Relaxed point defects in Ba3InScO5Cu2Te2 (C2/m)

Each is one defect in a periodic cell, named by the atoms that it adds and removes. Nearby atoms may have rearranged, and its site needn't be the most stable one. Unless it was free, the lattice is the bulk crystal's, which may come from another functional.

One interstitial O atom (Ba18Cu12In6O31Sc6Te12, charge -1, atomic moments summing to 0.8 μB), relaxed in r2SCAN:
85
Lattice="1.1562 -4.2683 -8.45 -1.1562 -8.5367 8.45 -14.6753 -6.4025 -0.1014" pbc="T T T"
O -1.193 -6.332 -6.63
Sc -1.061 -4.232 -6.611
O 0.866 -4.138 -6.339
In -11.745 -10.658 -6.158
O -11.468 -8.532 -6.122
Te -8.191 -10.729 -5.649
Cu -6.791 -8.552 -5.007
Ba -3.306 -6.517 -4.887
O -1.679 -4.268 -4.592
O -1.447 -8.512 -4.467
Ba -14.08 -8.521 -4.308
Ba 0.574 -6.425 -4.264
O -11.835 -10.672 -3.979
Ba -10.201 -12.812 -3.773
Ba -10.207 -8.56 -3.77
Cu -6.845 -10.674 -3.405
Cu -6.896 -6.348 -3.359
Te -5.313 -4.281 -2.94
Te -5.399 -8.492 -2.839
O -1.971 -10.636 -2.428
O -2.057 -6.391 -2.437
In -1.729 -4.278 -2.432
O -14.327 -10.7 -2.29
In -1.725 -8.496 -2.333
O -14.342 -14.901 -2.062
Sc -12.425 -10.684 -1.954
Sc -12.412 -14.916 -1.897
O -12.097 -12.796 -1.88
O -12.151 -8.542 -1.905
Te -8.718 -14.898 -1.491
Te -8.678 -10.676 -1.465
Te -8.79 -6.468 -1.514
Cu -7.304 -4.338 -1.301
Cu -7.18 -12.781 -0.922
Cu -7.221 -8.541 -0.894
Ba -3.894 -10.641 -0.523
Ba -3.926 -6.266 -0.4
Ba -3.916 -2.248 -0.413
O -2.278 -12.8 -0.278
O -2.046 -4.263 -0.308
O -2.29 -8.491 -0.249
Ba -14.624 -17.065 -0.088
Ba -0.04 -2.164 0.01
Ba -0.018 -6.349 0.054
O -12.336 -14.935 0.207
O -12.415 -10.671 0.171
O -12.386 -6.394 0.182
Ba -10.685 -17.068 0.43
Ba -10.756 -12.784 0.429
Ba -10.785 -8.555 0.415
Cu -7.448 -10.637 0.811
Cu -7.61 -6.57 0.781
Cu -7.642 -14.63 0.866
Te -6.635 -4.203 1.209
Te -5.926 -12.755 1.361
Te -5.969 -8.497 1.386
O -4.262 -4.279 1.58
O -2.572 -10.649 1.8
O -2.332 -6.442 1.849
Sc -2.267 -4.254 1.845
Sc -2.203 -8.536 1.858
O -14.95 -15.052 1.995
O -14.946 -10.65 2.001
In -12.891 -14.939 2.307
O -12.711 -12.799 2.334
In -12.919 -10.663 2.3
O -12.712 -8.526 2.323
Te -9.377 -14.904 2.836
Te -9.25 -10.68 2.781
Cu -7.788 -12.85 3.241
Cu -7.785 -8.54 3.349
Ba -4.455 -6.255 3.583
Ba -4.458 -10.641 3.69
O -2.812 -8.504 3.893
Ba -0.61 -6.354 4.214
O -13.023 -14.941 4.481
O -13.04 -10.658 4.488
Ba -11.388 -12.779 4.695
Cu -7.998 -10.695 5.075
Te -6.504 -8.527 5.603
O -3.122 -10.666 6.037
In -2.914 -8.516 6.067
O -15.514 -14.92 6.271
Sc -13.586 -14.932 6.52
O -13.29 -12.794 6.579

One interstitial Te atom (Ba18Cu12In6O30Sc6Te13, charge -2), loosely relaxed in r2SCAN:
85
Lattice="1.1562 -4.2683 -8.45 -1.1562 -8.5367 8.45 -14.6753 -6.4025 -0.1014" pbc="T T T"
O -1.501 -6.409 -6.667
Sc -1.154 -4.304 -6.609
O 0.749 -4.526 -6.35
In -11.873 -10.743 -6.162
O -11.936 -8.663 -6.185
Te -8.181 -10.667 -5.664
Cu -6.297 -8.988 -5.211
Te -6.46 -6.424 -5.177
Ba -3.283 -6.41 -4.745
O -1.763 -8.588 -4.609
O -1.68 -4.248 -4.568
Ba 0.49 -6.399 -4.199
O -11.904 -10.713 -3.969
Ba -10.312 -8.581 -3.762
Ba -10.211 -12.806 -3.722
Cu -6.87 -10.692 -3.394
Te -5.203 -8.677 -2.777
Te -5.202 -4.146 -2.76
Cu -6.582 -6.387 -2.611
O -1.991 -10.711 -2.447
In -1.826 -8.575 -2.438
O 0.238 -8.581 -2.36
O -1.895 -6.413 -2.409
In -1.816 -4.256 -2.399
O 0.253 -4.193 -2.167
Sc -12.569 -14.941 -1.999
Sc -12.524 -10.653 -1.965
O -12.269 -12.788 -1.939
O -12.174 -8.56 -1.9
Te -8.701 -14.967 -1.357
Te -8.643 -10.652 -1.413
Te -8.821 -6.382 -1.419
Cu -7.164 -8.412 -1.015
Cu -7.157 -4.331 -0.956
Cu -7.203 -12.83 -0.866
Ba -3.875 -10.681 -0.5
Ba -3.831 -6.461 -0.539
Ba -3.909 -2.094 -0.504
O -2.279 -12.805 -0.267
O -2.181 -8.57 -0.279
O -2.212 -4.266 -0.273
O -12.806 -14.929 -0.003
Ba -0.048 -10.667 0.011
Ba -0.054 -6.437 0.021
Ba -0.08 -2.149 -0.017
O -12.536 -10.616 0.145
O -12.452 -6.485 0.185
Ba -10.948 -12.734 0.331
Ba -10.953 -17.129 0.36
Ba -10.781 -8.562 0.417
Cu -7.176 -14.986 0.699
Cu -7.474 -10.787 0.938
Cu -7.475 -6.351 0.857
Te -5.751 -4.401 1.24
Te -5.759 -12.72 1.298
Te -6.033 -8.557 1.339
O -2.493 -10.683 1.823
Sc -2.283 -8.553 1.835
O -2.507 -6.419 1.791
Sc -2.322 -4.249 1.833
O -0.409 -8.536 2.121
O -0.426 -4.034 2.164
In -13.048 -14.945 2.27
O -13.089 -12.688 2.271
In -13.041 -10.613 2.292
O -12.585 -8.547 2.365
Te -10.427 -14.922 2.593
Te -9.348 -10.716 2.804
Cu -7.45 -12.371 3.298
Cu -7.856 -8.561 3.307
Ba -4.489 -6.461 3.65
Ba -4.474 -10.646 3.667
O -2.819 -8.549 3.884
Ba -0.614 -10.657 4.185
Ba -0.623 -6.434 4.185
O -13.346 -14.963 4.527
O -12.999 -10.623 4.474
Ba -11.498 -12.768 4.705
Cu -8.07 -10.66 5.119
Te -6.562 -8.544 5.577
O -3.163 -10.656 6.022
In -2.95 -8.547 6.063
Sc -13.691 -14.978 6.512
O -13.421 -12.819 6.529
O -0.938 -8.592 6.496

One interstitial Te atom (Ba18Cu12In6O30Sc6Te13, charge -1, atomic moments summing to 0.7 μB), loosely relaxed in r2SCAN:
85
Lattice="1.1562 -4.2683 -8.45 -1.1562 -8.5367 8.45 -14.6753 -6.4025 -0.1014" pbc="T T T"
O -1.507 -6.411 -6.657
Sc -1.155 -4.306 -6.603
O 0.752 -4.495 -6.328
In -11.873 -10.728 -6.16
Te -8.178 -10.672 -5.671
Cu -6.278 -9.031 -5.214
Te -6.63 -6.487 -5.117
Ba -3.335 -6.415 -4.764
O -1.765 -8.567 -4.602
O -1.71 -4.268 -4.574
Ba 0.484 -6.398 -4.193
O -11.878 -10.687 -3.981
Ba -10.281 -8.562 -3.775
Ba -10.209 -12.807 -3.737
Cu -6.882 -10.715 -3.389
Te -5.204 -8.678 -2.773
Te -5.217 -4.171 -2.759
Cu -6.574 -6.42 -2.563
O -1.981 -10.706 -2.439
In -1.821 -8.569 -2.432
O -1.915 -6.409 -2.432
In -1.81 -4.256 -2.405
O 0.245 -8.571 -2.308
O 0.26 -4.183 -2.194
Sc -12.558 -14.933 -1.984
Sc -12.522 -10.637 -1.984
O -12.269 -12.781 -1.948
O -12.158 -8.548 -1.911
Te -8.64 -10.643 -1.424
Te -8.819 -6.388 -1.413
Te -8.699 -14.96 -1.339
Cu -7.166 -8.423 -0.998
Cu -7.172 -4.334 -0.959
Cu -7.216 -12.821 -0.879
Ba -3.879 -10.697 -0.496
Ba -3.831 -6.453 -0.529
Ba -3.897 -2.103 -0.513
O -2.255 -12.813 -0.267
O -2.196 -8.567 -0.279
O -2.2 -4.268 -0.273
O -12.744 -14.921 0.05
Ba -0.06 -10.668 0
Ba -0.06 -6.425 0.018
Ba -0.074 -2.146 -0.024
O -12.556 -10.61 0.146
O -12.485 -6.477 0.18
Ba -10.944 -17.148 0.348
Ba -10.928 -12.687 0.29
Ba -10.791 -8.559 0.427
Cu -7.139 -14.985 0.714
Cu -7.475 -10.772 0.931
Cu -7.468 -6.356 0.855
Te -5.797 -12.749 1.305
Te -6.028 -8.554 1.341
Te -5.767 -4.385 1.252
O -2.509 -10.689 1.822
Sc -2.3 -8.554 1.835
O -2.512 -6.414 1.795
Sc -2.32 -4.249 1.837
O -0.427 -8.542 2.129
O -0.422 -4.052 2.177
O -13.037 -17.159 2.265
In -13.073 -14.936 2.272
O -13.06 -12.715 2.269
In -13.041 -10.62 2.296
O -12.592 -8.544 2.367
Te -10.386 -14.857 2.514
Te -9.333 -10.731 2.809
Cu -7.447 -12.404 3.302
Cu -7.844 -8.571 3.311
Ba -4.483 -10.652 3.669
Ba -4.48 -6.459 3.656
O -2.835 -8.552 3.88
Ba -0.628 -10.656 4.181
Ba -0.633 -6.426 4.194
O -13.261 -14.953 4.497
O -13.011 -10.636 4.477
Ba -11.484 -12.759 4.711
Cu -8.077 -10.67 5.132
Te -6.56 -8.552 5.582
O -3.162 -10.659 6.017
In -2.949 -8.548 6.057
O -0.92 -8.599 6.427
Sc -13.682 -14.978 6.499
O -13.42 -12.815 6.53

One interstitial Ba atom (Ba19Cu12In6O30Sc6Te12, charge +2), loosely relaxed in r2SCAN:
85
Lattice="1.1562 -4.2683 -8.45 -1.1562 -8.5367 8.45 -14.6753 -6.4025 -0.1014" pbc="T T T"
O -1.331 -6.456 -6.583
Sc -0.989 -4.341 -6.552
Cu -7.172 -8.564 -6.463
O -13.78 -10.829 -6.408
In -11.733 -10.745 -6.19
O -11.615 -8.632 -6.211
Te -8.117 -10.72 -5.63
Ba -3.045 -6.451 -4.695
O -1.625 -8.635 -4.552
O -1.583 -4.305 -4.527
Ba -14.055 -8.583 -4.379
Ba -14.008 -12.862 -4.297
Ba -6.34 -6.683 -4.138
O -11.833 -10.71 -4.006
Ba -10.216 -12.809 -3.772
Ba -10.221 -8.609 -3.832
Cu -6.807 -10.733 -3.35
Te -5.015 -4.151 -2.754
Te -5.013 -8.931 -2.608
O -1.875 -10.784 -2.363
In -1.77 -8.635 -2.36
O -1.875 -6.449 -2.349
In -1.708 -4.29 -2.341
O -14.33 -10.633 -2.199
O 0.3 -8.576 -2.185
Sc -12.479 -14.976 -2.003
O -12.187 -12.826 -1.964
Sc -12.42 -10.672 -1.979
O -12.05 -8.578 -1.961
Te -8.539 -6.351 -1.588
Te -8.747 -14.983 -1.459
Te -8.608 -10.647 -1.452
Cu -7.061 -8.5 -1.003
Cu -7.206 -12.813 -0.886
Ba -3.844 -6.489 -0.455
Ba -3.823 -10.836 -0.354
Cu -7.414 -4.309 -0.375
Ba -3.843 -2.122 -0.407
O -2.156 -12.885 -0.215
O -2.191 -8.628 -0.232
O -2.262 -4.303 -0.243
Ba -14.666 -12.883 -0.12
Ba -14.638 -8.575 -0.107
Ba -0.016 -10.717 -0.03
O -12.522 -14.995 0.057
O -12.393 -10.632 0.136
O -12.448 -6.513 0.102
Ba -10.955 -17.213 0.218
Ba -10.837 -12.734 0.265
Ba -10.714 -8.537 0.339
Cu -7.635 -14.93 0.85
Cu -7.461 -10.761 0.884
Cu -7.46 -6.513 0.854
Te -5.987 -8.617 1.367
Te -6.099 -12.961 1.495
Te -5.818 -4.281 1.528
O -2.476 -6.46 1.813
O -2.413 -10.748 1.859
Sc -2.178 -8.589 1.851
Sc -2.2 -4.33 1.853
O -14.955 -14.976 1.999
O -0.296 -4.265 2.085
In -12.897 -15.003 2.204
O -12.751 -12.821 2.213
In -12.923 -10.684 2.243
O -12.577 -8.578 2.303
Te -9.856 -14.992 2.383
Te -9.343 -10.65 2.745
Cu -7.705 -8.49 3.33
Cu -7.443 -12.095 3.503
Ba -4.353 -10.672 3.675
Ba -4.406 -6.531 3.7
O -2.757 -8.591 3.889
Ba -0.61 -6.467 4.205
O -13.014 -15.019 4.4
O -13.017 -10.673 4.417
Ba -11.536 -12.837 4.554
Cu -8.215 -10.301 5.067
Cu -8.658 -12.605 5.735
Te -6.479 -8.57 5.66
O -3.145 -10.711 6.062
In -2.864 -8.619 6.079
O -15.49 -15.109 6.195
Sc -13.598 -15.037 6.42
O -13.388 -12.873 6.426

One interstitial Ba atom (Ba19Cu12In6O30Sc6Te12, charge +1, atomic moments summing to 0.6 μB), loosely relaxed in r2SCAN:
85
Lattice="1.1562 -4.2683 -8.45 -1.1562 -8.5367 8.45 -14.6753 -6.4025 -0.1014" pbc="T T T"
O -1.326 -6.463 -6.574
Cu -7.16 -8.541 -6.491
Sc -0.996 -4.346 -6.545
O -13.786 -10.826 -6.407
In -11.742 -10.733 -6.192
O -11.623 -8.625 -6.214
Te -8.118 -10.674 -5.623
Ba -3.044 -6.46 -4.681
O -1.628 -8.646 -4.542
O -1.578 -4.309 -4.531
Ba -14.077 -8.589 -4.362
Ba -14.021 -12.861 -4.29
Ba -6.407 -6.669 -4.133
O -11.836 -10.698 -4.006
Ba -10.203 -12.797 -3.779
Ba -10.226 -8.586 -3.834
Cu -6.798 -10.738 -3.347
Te -4.917 -4.201 -2.702
Te -5.007 -8.916 -2.608
O -1.887 -10.789 -2.351
In -1.76 -8.646 -2.353
O -14.36 -15.014 -2.301
O -1.825 -6.474 -2.334
In -1.745 -4.299 -2.334
O -14.348 -10.626 -2.219
Sc -12.464 -14.98 -2.01
O -12.197 -12.818 -1.968
Sc -12.441 -10.663 -1.986
O -12.073 -8.566 -1.972
Te -8.719 -14.99 -1.493
Te -8.62 -10.654 -1.464
Te -8.528 -6.383 -1.538
Cu -7.069 -8.524 -0.981
Cu -7.213 -12.819 -0.872
Ba -3.822 -6.493 -0.435
Cu -7.379 -4.306 -0.418
Ba -3.845 -2.136 -0.395
Ba -3.835 -10.864 -0.34
O -2.158 -12.892 -0.211
O -2.168 -8.646 -0.22
O -2.182 -4.308 -0.2
Ba -14.659 -12.873 -0.12
Ba -14.647 -8.582 -0.108
Ba -0.018 -10.715 -0.026
O -12.534 -14.993 0.052
O -12.419 -10.626 0.122
O -12.469 -6.49 0.093
Ba -10.947 -17.202 0.215
Ba -10.832 -12.729 0.263
Ba -10.737 -8.51 0.332
Cu -7.64 -14.925 0.828
Cu -7.464 -10.751 0.874
Cu -7.456 -6.512 0.897
Te -5.961 -8.619 1.38
Te -6.127 -12.958 1.524
Te -5.814 -4.291 1.54
O -2.456 -6.47 1.833
O -2.424 -10.755 1.87
Sc -2.177 -8.599 1.864
Sc -2.177 -4.335 1.875
O -14.952 -14.984 2.019
O -14.951 -10.66 2.042
In -12.889 -14.995 2.204
O -12.745 -12.814 2.204
In -12.892 -10.673 2.247
O -12.594 -8.557 2.299
Te -9.857 -14.997 2.374
Te -9.394 -10.531 2.668
Cu -7.711 -8.453 3.308
Cu -7.651 -12.209 3.456
Ba -4.397 -10.699 3.693
Ba -4.406 -6.534 3.711
O -2.775 -8.607 3.891
Ba -0.574 -6.458 4.203
O -13.004 -15.002 4.397
O -12.988 -10.661 4.422
Ba -11.457 -12.823 4.544
Cu -8.248 -10.311 4.972
Cu -8.605 -12.633 5.669
Te -6.507 -8.608 5.658
O -3.121 -10.704 6.074
In -2.871 -8.618 6.08
O -15.491 -15.078 6.172
Sc -13.601 -15.017 6.408
O -13.364 -12.866 6.416

One interstitial Cu atom (Ba18Cu13In6O30Sc6Te12, charge +1), loosely relaxed in r2SCAN:
85
Lattice="1.1562 -4.2683 -8.45 -1.1562 -8.5367 8.45 -14.6753 -6.4025 -0.1014" pbc="T T T"
O -1.321 -6.403 -6.652
Sc -1.041 -4.262 -6.62
O 0.873 -4.247 -6.373
In -11.742 -10.666 -6.173
O -11.531 -8.542 -6.142
Cu -5.95 -6.416 -5.866
Te -8.108 -10.685 -5.697
Cu -6.693 -8.608 -5.08
Ba -3.123 -6.408 -4.716
O -1.58 -8.555 -4.564
O -1.586 -4.258 -4.559
Ba -13.999 -12.808 -4.322
Ba -14.075 -8.534 -4.333
O -11.864 -10.682 -3.993
Ba -10.174 -12.791 -3.801
Ba -10.204 -8.559 -3.77
Cu -6.857 -6.391 -3.482
Cu -6.85 -10.682 -3.401
Te -5.376 -8.519 -2.862
Te -5.35 -4.271 -2.88
O -1.969 -10.672 -2.432
In -1.704 -8.552 -2.381
O -1.88 -6.406 -2.385
In -1.693 -4.26 -2.382
O -14.326 -14.979 -2.185
O -14.321 -10.656 -2.167
Sc -12.406 -14.946 -1.939
O -12.133 -12.807 -1.918
Sc -12.402 -10.671 -1.935
O -12.122 -8.537 -1.903
Te -8.756 -14.932 -1.586
Te -8.679 -10.657 -1.484
Te -8.652 -6.413 -1.503
Cu -7.196 -12.726 -1
Cu -7.192 -4.309 -0.999
Cu -7.191 -8.543 -0.891
Ba -3.894 -10.673 -0.518
Ba -3.882 -6.404 -0.516
Ba -3.825 -2.133 -0.526
O -2.235 -12.801 -0.28
O -2.253 -8.543 -0.286
O -2.244 -4.27 -0.284
Ba -14.629 -17.076 -0.104
Ba -14.636 -12.815 -0.107
Ba -14.611 -8.531 -0.099
O -12.395 -14.944 0.168
Cu -7.108 -14.919 0.22
O -12.366 -10.665 0.172
O -12.391 -6.407 0.165
Ba -10.733 -17.094 0.391
Ba -10.739 -12.795 0.388
Ba -10.728 -8.527 0.404
Cu -7.455 -10.66 0.803
Cu -7.457 -6.405 0.792
Te -6.003 -12.835 1.37
Te -5.958 -8.537 1.379
Te -6.002 -4.233 1.359
O -2.531 -10.678 1.796
Sc -2.233 -8.542 1.828
O -2.517 -6.399 1.791
Sc -2.191 -4.275 1.829
O -14.951 -10.683 1.953
O -0.309 -8.551 2.074
In -12.92 -14.947 2.281
O -12.707 -12.811 2.307
In -12.893 -10.677 2.277
O -12.698 -8.535 2.306
Te -9.272 -10.658 2.745
Te -9.557 -14.944 2.798
Cu -7.778 -8.532 3.325
Cu -7.865 -12.745 3.363
Ba -4.441 -10.669 3.673
Ba -4.454 -6.4 3.673
O -2.785 -8.532 3.875
Ba -15.228 -12.811 4.112
O -13.041 -14.948 4.457
O -13.02 -10.656 4.451
Ba -11.376 -12.799 4.667
Cu -7.984 -10.647 5.015
Te -6.497 -8.537 5.581
O -3.08 -10.667 6.014
In -2.878 -8.53 6.052
O -15.496 -14.921 6.259
Sc -13.573 -14.938 6.497
O -13.274 -12.809 6.541

One interstitial Sc atom (Ba18Cu12In6O30Sc7Te12, charge +3), loosely relaxed in r2SCAN:
85
Lattice="1.1562 -4.2683 -8.45 -1.1562 -8.5367 8.45 -14.6753 -6.4025 -0.1014" pbc="T T T"
O -1.679 -6.509 -6.728
O 0.831 -4.382 -6.353
In -11.749 -10.618 -6.131
O -11.578 -8.504 -6.077
Te -8.102 -10.559 -5.586
Cu -6.655 -8.439 -5.38
Ba -4.064 -6.503 -4.964
Sc -1.109 -6.703 -4.887
O -1.961 -8.485 -4.725
O -1.606 -4.637 -4.696
Ba -14 -8.501 -4.313
Ba -13.292 -12.601 -3.95
O -11.741 -10.578 -3.895
Ba -9.903 -12.714 -3.657
Ba -10.116 -8.442 -3.725
Cu -6.951 -10.905 -3.217
Cu -6.991 -6.64 -3.188
Te -5.466 -8.742 -2.968
Te -5.453 -4.384 -2.956
O -1.859 -6.509 -2.814
O -1.887 -10.709 -2.545
In -1.625 -4.361 -2.488
In -1.691 -8.617 -2.421
O -14.279 -14.879 -2.235
O -14.238 -10.65 -2.243
Sc -12.332 -14.965 -1.87
O -12.022 -12.72 -1.773
Sc -12.323 -10.516 -1.781
O -12.089 -8.465 -1.817
Te -8.749 -14.821 -1.326
Te -8.748 -10.508 -1.317
Te -8.753 -6.279 -1.338
Cu -7.225 -12.606 -1.142
Cu -7.255 -4.099 -1.099
Cu -7.199 -8.356 -1.05
Ba -3.889 -10.765 -0.651
Ba -3.925 -6.551 -0.699
Ba -3.944 -2.244 -0.688
O -2.207 -12.923 -0.364
O -2.13 -4.435 -0.376
O -2.211 -8.564 -0.342
Ba -14.596 -17.086 -0.09
Ba -14.556 -12.91 -0.128
Ba -14.632 -8.476 -0.136
O -12.434 -14.873 0.234
O -12.452 -6.345 0.208
O -12.594 -10.551 0.291
Ba -10.726 -17 0.524
Ba -10.764 -12.693 0.561
Ba -10.724 -8.436 0.555
Cu -7.505 -15.191 0.913
Cu -7.508 -6.68 0.946
Cu -7.499 -10.838 0.957
Te -5.985 -12.909 1.131
Te -5.903 -8.697 1.221
Te -5.97 -4.506 1.151
Sc -2.332 -4.477 1.636
Sc -2.24 -12.779 1.712
O -2.524 -10.761 1.742
Sc -2.239 -8.611 1.807
O -2.455 -6.464 1.764
O -0.327 -8.617 2.085
In -12.947 -14.896 2.332
O -12.951 -12.701 2.347
In -13.101 -10.558 2.384
O -12.6 -8.464 2.485
O -0.611 -3.793 2.513
Te -9.209 -14.795 2.876
Te -9.252 -10.541 2.863
Cu -7.716 -12.563 3.1
Cu -7.696 -8.362 3.096
Ba -4.507 -10.8 3.6
Ba -4.544 -6.519 3.605
O -2.815 -8.626 3.824
Ba -15.225 -12.874 4.165
O -13.016 -14.868 4.484
O -12.912 -10.571 4.552
Ba -11.308 -12.718 4.704
Cu -8.127 -10.858 5.206
Te -6.551 -8.696 5.444
O -3.076 -10.794 5.89
In -2.862 -8.617 5.978
O -15.47 -14.966 6.215
Sc -13.537 -14.9 6.551
O -13.283 -12.762 6.6

One interstitial In atom (Ba18Cu12In7O30Sc6Te12, charge +3), loosely relaxed in r2SCAN:
85
Lattice="1.1562 -4.2683 -8.45 -1.1562 -8.5367 8.45 -14.6753 -6.4025 -0.1014" pbc="T T T"
O -1.41 -6.401 -6.594
Sc -1.098 -4.261 -6.561
O 0.801 -4.251 -6.284
In -11.823 -10.679 -6.117
O -11.609 -8.544 -6.069
Te -8.2 -10.66 -5.653
Cu -6.68 -8.63 -5.05
Ba -3.314 -6.404 -4.723
O -1.736 -8.543 -4.543
O -1.708 -4.266 -4.533
Ba -14.088 -8.536 -4.27
Ba 0.558 -6.406 -4.183
O -11.899 -10.676 -3.944
Ba -10.267 -12.778 -3.768
Ba -10.279 -8.567 -3.718
Cu -6.966 -10.638 -3.343
Cu -6.889 -6.386 -3.279
Te -5.439 -4.21 -2.869
Te -5.406 -8.524 -2.835
O -2.007 -10.673 -2.389
In -1.78 -8.532 -2.368
O -2.014 -6.393 -2.402
In -1.74 -4.268 -2.356
O -14.371 -10.68 -2.184
O 0.273 -8.534 -2.097
Sc -12.493 -14.944 -1.91
O -12.185 -12.812 -1.863
Sc -12.464 -10.687 -1.901
O -12.182 -8.545 -1.86
Te -9.055 -14.954 -1.448
Te -8.761 -10.669 -1.408
Te -8.757 -6.424 -1.436
Cu -7.223 -4.412 -0.956
Cu -7.199 -12.641 -0.918
Cu -7.24 -8.546 -0.907
Ba -3.911 -10.654 -0.506
Ba -3.91 -6.404 -0.507
Ba -3.774 -2.127 -0.441
O -2.296 -8.529 -0.257
O -2.273 -12.787 -0.237
O -2.268 -4.277 -0.242
Ba -14.638 -8.541 -0.053
Ba -0.053 -10.668 0.036
Ba -0.057 -6.41 0.039
O -12.496 -14.96 0.218
O -12.5 -10.668 0.22
O -12.487 -6.419 0.214
Ba -10.834 -8.534 0.445
Ba -10.898 -17.124 0.469
Ba -10.92 -12.793 0.456
In -7.533 -14.926 0.884
Cu -7.566 -10.556 0.893
Cu -7.555 -6.499 0.854
Te -5.983 -12.688 1.411
Te -5.976 -8.532 1.375
Te -6.004 -4.368 1.392
O -2.587 -10.669 1.815
O -2.614 -6.397 1.827
Sc -2.301 -8.526 1.863
Sc -2.267 -4.281 1.888
O -0.394 -8.528 2.127
O -0.367 -4.296 2.185
In -13.025 -14.954 2.32
In -12.985 -10.677 2.342
O -12.789 -12.822 2.365
O -12.779 -8.542 2.353
Te -9.464 -10.703 2.74
Te -9.39 -14.975 2.938
Cu -7.863 -8.442 3.163
Cu -7.902 -12.85 3.311
Ba -4.378 -10.643 3.722
Ba -4.492 -6.412 3.731
O -2.845 -8.517 3.926
Cu -7.544 -10.613 4.258
Ba -0.631 -6.409 4.263
O -13.058 -14.963 4.494
O -13.039 -10.673 4.513
Ba -11.475 -12.834 4.69
Te -6.634 -8.547 5.573
O -3.117 -10.665 6.071
In -2.895 -8.528 6.102
O -15.529 -14.939 6.279
Sc -13.622 -14.938 6.541
O -13.341 -12.814 6.585
Cu -7.796 -10.644 6.61

One interstitial In atom (Ba18Cu12In7O30Sc6Te12, charge +1), loosely relaxed in r2SCAN:
85
Lattice="1.1562 -4.2683 -8.45 -1.1562 -8.5367 8.45 -14.6753 -6.4025 -0.1014" pbc="T T T"
O -1.436 -6.399 -6.654
Sc -1.07 -4.293 -6.607
O 0.829 -4.429 -6.343
In -11.795 -10.707 -6.173
O -11.721 -8.594 -6.177
Te -8.117 -10.678 -5.695
Cu -6.209 -9.116 -5.148
In -6.382 -6.4 -5.082
Ba -3.207 -6.399 -4.743
O -1.676 -8.546 -4.585
O -1.647 -4.261 -4.568
Ba -14.076 -12.803 -4.297
O -11.865 -10.685 -3.994
Ba -10.194 -12.787 -3.762
Ba -10.238 -8.592 -3.784
Cu -6.882 -10.783 -3.359
Te -5.255 -8.638 -2.792
Te -5.297 -4.171 -2.792
O -1.962 -10.686 -2.428
In -1.733 -8.556 -2.408
Cu -6.5 -6.42 -2.416
O -1.895 -6.399 -2.411
In -1.729 -4.249 -2.391
O -14.352 -14.959 -2.316
O -14.353 -10.612 -2.229
Sc -12.457 -14.939 -1.972
Sc -12.451 -10.647 -1.966
O -12.189 -12.788 -1.934
O -12.117 -8.546 -1.919
Te -8.751 -14.963 -1.46
Te -8.81 -6.425 -1.484
Te -8.643 -10.655 -1.436
Cu -7.208 -12.827 -1.038
Cu -7.256 -4.339 -0.988
Cu -7.179 -8.487 -0.942
Ba -3.849 -10.689 -0.488
Ba -3.784 -6.415 -0.496
Ba -3.842 -2.104 -0.51
O -2.229 -12.807 -0.272
O -2.191 -8.552 -0.279
O -2.222 -4.25 -0.274
Ba -14.661 -17.065 -0.102
Ba -14.642 -12.827 -0.095
Ba -14.66 -8.533 -0.126
O -12.569 -14.936 0.093
O -12.454 -10.634 0.158
O -12.44 -6.456 0.159
Ba -10.87 -17.148 0.335
Ba -10.838 -12.724 0.321
Ba -10.763 -8.551 0.41
Cu -7.18 -14.955 0.521
Cu -7.457 -6.398 0.776
Cu -7.465 -10.632 0.902
Te -5.96 -12.792 1.294
Te -5.957 -8.518 1.349
Te -5.921 -4.292 1.279
O -2.48 -10.685 1.811
Sc -2.214 -8.543 1.835
O -2.47 -6.395 1.799
Sc -2.232 -4.239 1.839
O -0.321 -8.545 2.107
O -0.334 -4.104 2.128
In -12.93 -14.942 2.265
O -12.881 -12.753 2.278
In -12.955 -10.636 2.284
O -12.59 -8.536 2.342
Te -10.089 -14.933 2.523
Te -9.32 -10.657 2.789
Cu -7.403 -12.203 3.309
Cu -7.789 -8.546 3.297
Ba -4.405 -10.654 3.662
Ba -4.401 -6.428 3.66
O -2.785 -8.538 3.87
Ba -15.223 -17.057 4.081
Ba -15.225 -12.823 4.094
O -13.108 -14.957 4.46
O -12.991 -10.643 4.455
Ba -11.426 -12.771 4.663
Cu -8.082 -10.541 5.122
Te -6.471 -8.539 5.571
O -3.13 -10.658 6.017
In -2.885 -8.536 6.052
O -15.518 -14.984 6.258
Sc -13.604 -14.969 6.474
O -13.34 -12.819 6.512
